Relaxed structures from a DFT study of gaseous Mo(PhEt)(CO)3; name: tricarbonyl(ethylbenzene)molybdenum

They can include metastable forms and fragments. An ion may have rearranged or come apart. Learned potentials proposed many of the starting structures.

The neutral form of Mo(PhEt)(CO)3 (11 C, 10 H, 1 Mo and 3 O atoms, singlet), relaxed in ωB97X-D3(BJ):
25
pbc="F F F"
Mo 0.159 -1.26 -0.744
C -0.144 3.229 0.884
C 0.102 2.17 -0.195
C -0.071 0.772 0.347
C -1.352 0.151 0.337
C -1.507 -1.163 0.851
C -0.416 -1.846 1.448
C 0.856 -1.22 1.457
C 1.027 0.093 0.947
H 0.559 3.109 1.724
H -1.166 3.153 1.289
H -0.015 4.243 0.475
H 1.118 2.272 -0.606
H -0.592 2.315 -1.038
H -2.203 0.67 -0.106
H -2.482 -1.65 0.794
H -0.544 -2.851 1.851
H 1.716 -1.752 1.868
H 2.009 0.567 0.971
C -1.009 -2.418 -1.853
O -1.713 -3.087 -2.471
C 1.665 -2.48 -1.169
O 2.55 -3.185 -1.379
C 0.6 -0.236 -2.38
O 0.854 0.405 -3.303

The cation of Mo(PhEt)(CO)3 (11 C, 10 H, 1 Mo and 3 O atoms, charge +1, doublet), relaxed in ωB97X-D3(BJ):
25
pbc="F F F"
Mo 0.35 -1.283 -0.75
C -0.387 3.239 0.909
C -0.095 2.222 -0.203
C -0.081 0.818 0.342
C -1.248 0.024 0.355
C -1.255 -1.268 0.973
C -0.086 -1.781 1.553
C 1.122 -1.047 1.441
C 1.119 0.242 0.846
H 0.377 3.196 1.701
H -1.369 3.054 1.37
H -0.391 4.258 0.496
H 0.88 2.439 -0.669
H -0.856 2.294 -0.995
H -2.17 0.421 -0.076
H -2.178 -1.851 1
H -0.091 -2.764 2.028
H 2.052 -1.462 1.838
H 2.05 0.812 0.787
C -1.098 -1.942 -2.005
O -1.928 -2.299 -2.693
C 1.2 -3.093 -1.151
O 1.657 -4.112 -1.35
C 1.032 -0.34 -2.415
O 1.393 0.225 -3.331

The anion of Mo(PhEt)(CO)3 (11 C, 10 H, 1 Mo and 3 O atoms, charge -1, doublet), relaxed in ωB97X-D3(BJ):
25
pbc="F F F"
Mo 0.099 -1.229 -0.854
C -0.172 3.24 0.828
C 0.157 2.128 -0.175
C -0.029 0.752 0.421
C -1.33 0.131 0.378
C -1.473 -1.193 0.935
C -0.39 -1.846 1.526
C 0.86 -1.159 1.764
C 1.047 0.07 1.003
H 0.482 3.175 1.713
H -1.213 3.156 1.18
H -0.043 4.239 0.378
H 1.197 2.231 -0.526
H -0.483 2.224 -1.068
H -2.185 0.66 -0.046
H -2.426 -1.716 0.823
H -0.524 -2.871 1.883
H 1.736 -1.729 2.081
H 2.035 0.54 0.974
C -1.019 -2.342 -1.98
O -1.705 -2.983 -2.678
C 1.616 -2.415 -1.209
O 2.528 -3.114 -1.409
C 0.51 -0.269 -2.477
O 0.721 0.32 -3.467
